Relaxed structures from a DFT study of SiH2Cl2 adsorbed on Si-terminated NbSi2(10-12) precovered with 5.2 I per nm²

They can include metastable forms and reference structures, such as a clean host or a free molecule. Learned potentials proposed many of the starting structures, and made any amorphous part.

A slab (Cl2H2I8Nb27Si61), relaxed in rev-vdW-DF2 with the first 45 atoms held:
100
Lattice="14.3393 0 0 -4.658 10.7008 0 0 0 25" pbc="T T F"
Si 10.837 1.617 6
Si 6.56 2.243 6.037
Si -0.275 5.184 6
Si 9.787 5.81 6.037
Si 2.952 8.751 6
Si -1.325 9.377 6.037
Si 13.782 0.504 6.487
Si 2.67 4.071 6.487
Si 5.897 7.638 6.487
Nb 8.364 0.541 6.881
Si 4.105 1.081 6.863
Nb 11.592 4.108 6.881
Si 7.332 4.648 6.863
Nb 0.479 7.674 6.881
Si 10.559 8.215 6.863
Nb 0.284 2.986 7.313
Nb 3.511 6.553 7.313
Nb 6.738 10.12 7.313
Nb 1.702 0.082 7.744
Nb 4.929 3.648 7.744
Nb 8.156 7.215 7.744
Si 9.119 3.031 7.763
Si -1.993 6.598 7.763
Si 1.234 10.165 7.763
Si 12.238 1.901 8.138
Si 1.126 5.468 8.138
Si 4.353 9.035 8.138
Si 6.803 2.023 8.588
Si 2.526 2.649 8.626
Si 10.03 5.59 8.588
Si 5.753 6.216 8.626
Si -1.082 9.157 8.588
Si 8.981 9.783 8.626
Si 9.748 0.911 9.076
Si -1.364 4.478 9.076
Si 1.863 8.045 9.076
Nb 4.331 0.947 9.47
Si 0.071 1.487 9.451
Nb 7.558 4.514 9.47
Si 3.298 5.054 9.451
Nb 10.785 8.081 9.47
Si 6.525 8.621 9.451
Nb 10.589 3.393 9.901
Nb -0.523 6.96 9.901
Nb 2.704 10.526 9.901
Nb 12.012 0.502 10.287
Si 5.099 3.432 10.323
Nb 0.896 4.061 10.281
Si 8.32 7.001 10.326
Nb 4.13 7.64 10.288
Si -2.788 10.568 10.323
Si 8.224 2.299 10.704
Si 11.448 5.863 10.705
Si 0.341 9.426 10.708
Si 12.837 3.066 11.146
Si 1.721 6.622 11.117
Si 4.951 10.202 11.149
Si 2.69 2.413 11.239
Si 5.912 5.98 11.241
Si 9.143 9.544 11.239
Si 5.739 1.311 11.745
Si 8.964 4.877 11.749
Si -2.158 8.445 11.743
Nb 0.278 1.389 11.994
Nb 3.505 4.95 11.997
Nb 6.733 8.525 11.992
Si 10.474 1.855 12.178
Si -0.63 5.428 12.177
Si 2.606 8.992 12.188
Nb 3.353 0.209 12.438
Nb 6.58 3.774 12.437
Nb 9.805 7.341 12.44
Nb 8.009 0.817 12.84
Nb 11.233 4.378 12.841
Si 12.281 0.363 12.905
Si 1.134 3.876 12.909
Si 4.409 7.496 12.914
Nb 0.101 7.962 12.865
Si 4.23 2.752 13.104
Si 7.438 6.322 13.111
Si -3.666 9.894 13.11
Si 8.91 3.12 13.515
Si 1.993 6.381 13.517
Si -2.205 6.673 13.518
Si 1.032 10.261 13.516
Si -1.146 2.85 13.738
Si 5.391 10.077 13.733
I 3.178 1.517 15.117
I 6.362 5.077 15.139
I 9.617 8.656 15.11
I 6.953 0.459 15.563
I 10.155 4.031 15.56
I -0.981 7.598 15.587
H 3.303 7.637 15.744
I -0.674 2.256 16.174
I 5.893 9.608 16.209
Cl 2.25 5.13 16.689
Si 3.18 6.947 17.051
H 4.463 6.677 17.74
Cl 1.987 8.08 18.288

A slab (Cl2H2I8Nb27Si61), relaxed in rev-vdW-DF2 with the first 45 atoms held:
100
Lattice="14.3393 0 0 -4.658 10.7008 0 0 0 25" pbc="T T F"
Si 10.837 1.617 6
Si 6.56 2.243 6.037
Si -0.275 5.184 6
Si 9.787 5.81 6.037
Si 2.952 8.751 6
Si -1.325 9.377 6.037
Si 13.782 0.504 6.487
Si 2.67 4.071 6.487
Si 5.897 7.638 6.487
Nb 8.364 0.541 6.881
Si 4.105 1.081 6.863
Nb 11.592 4.108 6.881
Si 7.332 4.648 6.863
Nb 0.479 7.674 6.881
Si 10.559 8.215 6.863
Nb 0.284 2.986 7.313
Nb 3.511 6.553 7.313
Nb 6.738 10.12 7.313
Nb 1.702 0.082 7.744
Nb 4.929 3.648 7.744
Nb 8.156 7.215 7.744
Si 9.119 3.031 7.763
Si -1.993 6.598 7.763
Si 1.234 10.165 7.763
Si 12.238 1.901 8.138
Si 1.126 5.468 8.138
Si 4.353 9.035 8.138
Si 6.803 2.023 8.588
Si 2.526 2.649 8.626
Si 10.03 5.59 8.588
Si 5.753 6.216 8.626
Si -1.082 9.157 8.588
Si 8.981 9.783 8.626
Si 9.748 0.911 9.076
Si -1.364 4.478 9.076
Si 1.863 8.045 9.076
Nb 4.331 0.947 9.47
Si 0.071 1.487 9.451
Nb 7.558 4.514 9.47
Si 3.298 5.054 9.451
Nb 10.785 8.081 9.47
Si 6.525 8.621 9.451
Nb 10.589 3.393 9.901
Nb -0.523 6.96 9.901
Nb 2.704 10.526 9.901
Nb 12.008 0.494 10.281
Si 5.093 3.434 10.326
Nb 0.903 4.073 10.288
Si 8.323 7.001 10.323
Nb 4.127 7.636 10.286
Si -2.786 10.566 10.322
Si 8.221 2.297 10.706
Si 11.453 5.86 10.708
Si 0.339 9.432 10.703
Si 12.833 3.054 11.117
Si 1.724 6.635 11.149
Si 4.952 10.201 11.146
Si 2.686 2.411 11.239
Si 5.916 5.977 11.238
Si 9.145 9.547 11.239
Si 8.953 4.88 11.742
Si -2.147 8.446 11.745
Si 5.736 1.31 11.75
Nb 0.278 1.383 11.997
Nb 3.505 4.957 11.994
Nb 6.732 8.523 11.993
Si 10.484 1.861 12.179
Si -0.619 5.425 12.189
Si 2.589 8.989 12.177
Nb 3.354 0.206 12.436
Nb 6.576 3.774 12.44
Nb 9.806 7.343 12.438
Nb 8.006 0.81 12.842
Nb 0.123 7.95 12.839
Si 12.249 0.311 12.91
Si 1.184 3.93 12.915
Nb 11.212 4.396 12.866
Si 4.398 7.498 12.903
Si 4.209 2.753 13.112
Si 7.444 6.327 13.111
Si -3.655 9.887 13.105
Si -1.218 2.832 13.517
Si 8.906 3.106 13.512
Si -2.195 6.695 13.511
Si 1.026 10.252 13.515
Si 2.17 6.521 13.735
Si 5.31 9.984 13.737
I 3.143 1.501 15.133
I 6.381 5.089 15.108
I 9.633 8.652 15.118
I 6.929 0.459 15.561
I 10.122 4.052 15.586
I -0.933 7.585 15.567
H 0.483 3.703 15.797
I 2.665 6.054 16.201
I 5.771 9.365 16.17
Cl 13.178 1.517 16.709
Si -0.116 3.264 17.081
H -1.052 4.254 17.667
Cl 1.372 2.866 18.443

A slab (Cl2H2I8Nb27Si61), relaxed in rev-vdW-DF2 with the first 45 atoms held:
100
Lattice="14.3393 0 0 -4.658 10.7008 0 0 0 25" pbc="T T F"
Si 10.837 1.617 6
Si 6.56 2.243 6.037
Si -0.275 5.184 6
Si 9.787 5.81 6.037
Si 2.952 8.751 6
Si -1.325 9.377 6.037
Si 13.782 0.504 6.487
Si 2.67 4.071 6.487
Si 5.897 7.638 6.487
Nb 8.364 0.541 6.881
Si 4.105 1.081 6.863
Nb 11.592 4.108 6.881
Si 7.332 4.648 6.863
Nb 0.479 7.674 6.881
Si 10.559 8.215 6.863
Nb 0.284 2.986 7.313
Nb 3.511 6.553 7.313
Nb 6.738 10.12 7.313
Nb 1.702 0.082 7.744
Nb 4.929 3.648 7.744
Nb 8.156 7.215 7.744
Si 9.119 3.031 7.763
Si -1.993 6.598 7.763
Si 1.234 10.165 7.763
Si 12.238 1.901 8.138
Si 1.126 5.468 8.138
Si 4.353 9.035 8.138
Si 6.803 2.023 8.588
Si 2.526 2.649 8.626
Si 10.03 5.59 8.588
Si 5.753 6.216 8.626
Si -1.082 9.157 8.588
Si 8.981 9.783 8.626
Si 9.748 0.911 9.076
Si -1.364 4.478 9.076
Si 1.863 8.045 9.076
Nb 4.331 0.947 9.47
Si 0.071 1.487 9.451
Nb 7.558 4.514 9.47
Si 3.298 5.054 9.451
Nb 10.785 8.081 9.47
Si 6.525 8.621 9.451
Nb 10.589 3.393 9.901
Nb -0.523 6.96 9.901
Nb 2.704 10.526 9.901
Nb 12.008 0.493 10.281
Si 5.093 3.433 10.326
Nb 0.905 4.074 10.287
Si 8.322 7.001 10.322
Nb 4.127 7.637 10.287
Si -2.788 10.567 10.324
Si 8.221 2.296 10.707
Si 11.452 5.86 10.705
Si 0.338 9.433 10.704
Si 12.829 3.04 11.111
Si 1.728 6.641 11.149
Si 4.952 10.204 11.148
Si 2.687 2.409 11.237
Si 5.915 5.978 11.239
Si 9.142 9.545 11.238
Si 8.951 4.878 11.741
Si -2.148 8.444 11.746
Si 5.734 1.309 11.75
Nb 0.277 1.38 12.001
Nb 3.503 4.956 11.994
Nb 6.73 8.521 11.992
Si 10.486 1.859 12.183
Si -0.623 5.434 12.182
Si 2.587 8.993 12.177
Nb 3.35 0.206 12.438
Nb 6.574 3.773 12.443
Nb 9.806 7.339 12.436
Nb 8.003 0.811 12.843
Nb 0.122 7.95 12.841
Si 12.261 0.321 12.911
Si 1.198 3.96 12.913
Nb 11.213 4.397 12.859
Si 4.393 7.5 12.906
Si 4.207 2.752 13.116
Si 7.445 6.326 13.109
Si -3.662 9.883 13.106
Si -1.108 2.975 13.509
Si 8.908 3.103 13.509
Si -2.198 6.695 13.516
Si 1.021 10.253 13.516
Si 2.161 6.513 13.74
Si 5.323 9.998 13.735
I 3.11 1.516 15.127
I 6.397 5.088 15.113
I 9.626 8.628 15.112
I 6.919 0.469 15.561
I 10.151 4.03 15.586
I -0.939 7.59 15.565
H 12.662 1.105 15.793
I 2.615 5.924 16.18
I 5.754 9.348 16.184
Cl -0.393 3.459 16.847
Si 12.988 1.649 17.134
H 11.815 1.859 18.013
Cl -0.047 0.362 18.078

A slab (Cl2H2I8Nb27Si61), relaxed in rev-vdW-DF2 with the first 45 atoms held:
100
Lattice="14.3393 0 0 -4.658 10.7008 0 0 0 25" pbc="T T F"
Si 10.837 1.617 6
Si 6.56 2.243 6.037
Si -0.275 5.184 6
Si 9.787 5.81 6.037
Si 2.952 8.751 6
Si -1.325 9.377 6.037
Si 13.782 0.504 6.487
Si 2.67 4.071 6.487
Si 5.897 7.638 6.487
Nb 8.364 0.541 6.881
Si 4.105 1.081 6.863
Nb 11.592 4.108 6.881
Si 7.332 4.648 6.863
Nb 0.479 7.674 6.881
Si 10.559 8.215 6.863
Nb 0.284 2.986 7.313
Nb 3.511 6.553 7.313
Nb 6.738 10.12 7.313
Nb 1.702 0.082 7.744
Nb 4.929 3.648 7.744
Nb 8.156 7.215 7.744
Si 9.119 3.031 7.763
Si -1.993 6.598 7.763
Si 1.234 10.165 7.763
Si 12.238 1.901 8.138
Si 1.126 5.468 8.138
Si 4.353 9.035 8.138
Si 6.803 2.023 8.588
Si 2.526 2.649 8.626
Si 10.03 5.59 8.588
Si 5.753 6.216 8.626
Si -1.082 9.157 8.588
Si 8.981 9.783 8.626
Si 9.748 0.911 9.076
Si -1.364 4.478 9.076
Si 1.863 8.045 9.076
Nb 4.331 0.947 9.47
Si 0.071 1.487 9.451
Nb 7.558 4.514 9.47
Si 3.298 5.054 9.451
Nb 10.785 8.081 9.47
Si 6.525 8.621 9.451
Nb 10.589 3.393 9.901
Nb -0.523 6.96 9.901
Nb 2.704 10.526 9.901
Nb 12.008 0.494 10.283
Si 5.093 3.433 10.325
Nb 0.904 4.074 10.286
Si 8.322 7 10.323
Nb 4.127 7.637 10.286
Si -2.788 10.568 10.323
Si 8.222 2.296 10.708
Si 11.451 5.861 10.705
Si 0.339 9.432 10.704
Si 12.829 3.041 11.113
Si 1.728 6.64 11.148
Si 4.953 10.205 11.149
Si 2.686 2.408 11.235
Si 5.916 5.978 11.238
Si 9.141 9.546 11.24
Si 8.951 4.879 11.739
Si -2.147 8.445 11.745
Si 5.736 1.309 11.75
Nb 0.277 1.382 12
Nb 3.503 4.955 11.993
Nb 6.73 8.52 11.991
Si 10.486 1.863 12.187
Si -0.622 5.433 12.182
Si 2.588 8.993 12.176
Nb 3.353 0.205 12.437
Nb 6.574 3.773 12.441
Nb 9.805 7.342 12.437
Nb 8.005 0.812 12.846
Nb 0.123 7.951 12.841
Si 12.255 0.315 12.913
Si 1.194 3.951 12.91
Nb 11.212 4.402 12.859
Si 4.388 7.492 12.904
Si 4.208 2.752 13.11
Si 7.442 6.326 13.11
Si -3.66 9.885 13.104
Si -1.119 2.964 13.515
Si 8.905 3.109 13.513
Si -2.196 6.698 13.514
Si 1.024 10.253 13.518
Si 2.145 6.49 13.739
Si 5.296 9.96 13.733
I 3.124 1.512 15.124
I 6.373 5.09 15.106
I 9.625 8.638 15.123
I 6.922 0.471 15.564
I 10.124 4.085 15.572
I -0.941 7.591 15.565
H 12.077 1.314 15.784
I 2.577 5.864 16.174
I 5.704 9.241 16.167
Cl -0.294 3.146 16.803
Si 12.816 1.497 17.056
H 13.674 0.345 17.423
Cl 11.504 1.857 18.595

A slab (Cl2H2I8Nb27Si61), relaxed in rev-vdW-DF2 with the first 45 atoms held:
100
Lattice="14.3393 0 0 -4.658 10.7008 0 0 0 25" pbc="T T F"
Si 10.837 1.617 6
Si 6.56 2.243 6.037
Si -0.275 5.184 6
Si 9.787 5.81 6.037
Si 2.952 8.751 6
Si -1.325 9.377 6.037
Si 13.782 0.504 6.487
Si 2.67 4.071 6.487
Si 5.897 7.638 6.487
Nb 8.364 0.541 6.881
Si 4.105 1.081 6.863
Nb 11.592 4.108 6.881
Si 7.332 4.648 6.863
Nb 0.479 7.674 6.881
Si 10.559 8.215 6.863
Nb 0.284 2.986 7.313
Nb 3.511 6.553 7.313
Nb 6.738 10.12 7.313
Nb 1.702 0.082 7.744
Nb 4.929 3.648 7.744
Nb 8.156 7.215 7.744
Si 9.119 3.031 7.763
Si -1.993 6.598 7.763
Si 1.234 10.165 7.763
Si 12.238 1.901 8.138
Si 1.126 5.468 8.138
Si 4.353 9.035 8.138
Si 6.803 2.023 8.588
Si 2.526 2.649 8.626
Si 10.03 5.59 8.588
Si 5.753 6.216 8.626
Si -1.082 9.157 8.588
Si 8.981 9.783 8.626
Si 9.748 0.911 9.076
Si -1.364 4.478 9.076
Si 1.863 8.045 9.076
Nb 4.331 0.947 9.47
Si 0.071 1.487 9.451
Nb 7.558 4.514 9.47
Si 3.298 5.054 9.451
Nb 10.785 8.081 9.47
Si 6.525 8.621 9.451
Nb 10.589 3.393 9.901
Nb -0.523 6.96 9.901
Nb 2.704 10.526 9.901
Nb 12.012 0.503 10.287
Si 5.097 3.433 10.323
Nb 0.896 4.06 10.281
Si 8.32 7 10.326
Nb 4.132 7.641 10.287
Si -2.791 10.568 10.322
Si 8.223 2.299 10.704
Si 11.448 5.863 10.707
Si 0.339 9.427 10.705
Si 12.837 3.07 11.148
Si 1.717 6.607 11.11
Si 4.955 10.207 11.149
Si 2.688 2.411 11.238
Si 5.914 5.976 11.237
Si 9.143 9.544 11.239
Si 5.737 1.311 11.746
Si -2.162 8.445 11.741
Si 8.961 4.876 11.75
Nb 0.276 1.387 11.992
Nb 3.504 4.947 12.001
Nb 6.731 8.523 11.994
Si 10.472 1.859 12.177
Si -0.626 5.426 12.183
Si 2.604 9.002 12.182
Nb 3.351 0.205 12.436
Nb 6.577 3.772 12.438
Nb 9.801 7.34 12.443
Nb 8.007 0.817 12.841
Nb 11.23 4.378 12.843
Si 12.279 0.367 12.906
Si 1.149 3.889 12.91
Si 4.426 7.528 12.913
Nb 0.1 7.964 12.859
Si 4.224 2.749 13.106
Si 7.434 6.319 13.116
Si -3.667 9.893 13.109
Si 8.906 3.12 13.516
Si 2.121 6.543 13.507
Si -2.204 6.67 13.509
Si 1.029 10.262 13.517
Si -1.129 2.866 13.735
Si 5.39 10.081 13.74
I 3.172 1.493 15.111
I 6.337 5.083 15.128
I 9.625 8.655 15.113
I 6.946 0.456 15.565
I 10.146 4.036 15.561
I -0.961 7.595 15.586
H 1.561 4.67 15.784
I -0.698 2.217 16.184
I 5.844 9.494 16.18
Cl 2.836 7.03 16.839
Si 1.887 5.215 17.125
H 0.715 5.417 18.006
Cl 3.202 3.935 18.062

A slab (I8Nb27Si60), relaxed in rev-vdW-DF2 with the first 45 atoms held:
95
Lattice="14.3393 0 0 -4.658 10.7008 0 0 0 25" pbc="T T F"
Si 10.837 1.617 6
Si 6.56 2.243 6.037
Si -0.275 5.184 6
Si 9.787 5.81 6.037
Si 2.952 8.751 6
Si -1.325 9.377 6.037
Si 13.782 0.504 6.487
Si 2.67 4.071 6.487
Si 5.897 7.638 6.487
Nb 8.364 0.541 6.881
Si 4.105 1.081 6.863
Nb 11.592 4.108 6.881
Si 7.332 4.648 6.863
Nb 0.479 7.674 6.881
Si 10.559 8.215 6.863
Nb 0.284 2.986 7.313
Nb 3.511 6.553 7.313
Nb 6.738 10.12 7.313
Nb 1.702 0.082 7.744
Nb 4.929 3.648 7.744
Nb 8.156 7.215 7.744
Si 9.119 3.031 7.763
Si -1.993 6.598 7.763
Si 1.234 10.165 7.763
Si 12.238 1.901 8.138
Si 1.126 5.468 8.138
Si 4.353 9.035 8.138
Si 6.803 2.023 8.588
Si 2.526 2.649 8.626
Si 10.03 5.59 8.588
Si 5.753 6.216 8.626
Si -1.082 9.157 8.588
Si 8.981 9.783 8.626
Si 9.748 0.911 9.076
Si -1.364 4.478 9.076
Si 1.863 8.045 9.076
Nb 4.331 0.947 9.47
Si 0.071 1.487 9.451
Nb 7.558 4.514 9.47
Si 3.298 5.054 9.451
Nb 10.785 8.081 9.47
Si 6.525 8.621 9.451
Nb 10.589 3.393 9.901
Nb -0.523 6.96 9.901
Nb 2.704 10.526 9.901
Nb 12.012 0.502 10.287
Si 5.098 3.433 10.322
Nb 0.896 4.061 10.281
Si 8.32 7 10.326
Nb 4.13 7.639 10.285
Si -2.79 10.568 10.323
Si 8.225 2.299 10.703
Si 11.448 5.864 10.706
Si 0.341 9.426 10.707
Si 12.837 3.068 11.147
Si 1.718 6.616 11.123
Si 4.954 10.204 11.147
Si 2.687 2.412 11.24
Si 5.913 5.976 11.237
Si 9.142 9.545 11.24
Si 5.74 1.309 11.743
Si 8.962 4.877 11.749
Si -2.16 8.446 11.743
Nb 0.276 1.389 11.993
Nb 3.506 4.948 11.999
Nb 6.73 8.522 11.992
Si 10.473 1.857 12.175
Si -0.63 5.428 12.181
Si 2.604 8.995 12.185
Nb 3.351 0.209 12.438
Nb 6.58 3.772 12.435
Nb 9.801 7.341 12.442
Nb 8.008 0.816 12.838
Nb 11.23 4.378 12.841
Si 12.271 0.36 12.909
Si 1.137 3.883 12.911
Si 4.411 7.504 12.906
Nb 0.1 7.965 12.866
Si 4.231 2.748 13.101
Si 7.435 6.319 13.111
Si -3.668 9.894 13.111
Si 8.909 3.118 13.514
Si 2.055 6.449 13.527
Si -2.207 6.672 13.515
Si 1.03 10.264 13.514
Si -1.148 2.846 13.735
Si 5.363 10.042 13.735
I 3.171 1.52 15.118
I 6.356 5.074 15.126
I 9.606 8.661 15.11
I 6.944 0.471 15.561
I 10.151 4.029 15.56
I -0.985 7.603 15.588
I -0.686 2.241 16.173
I 5.782 9.391 16.169
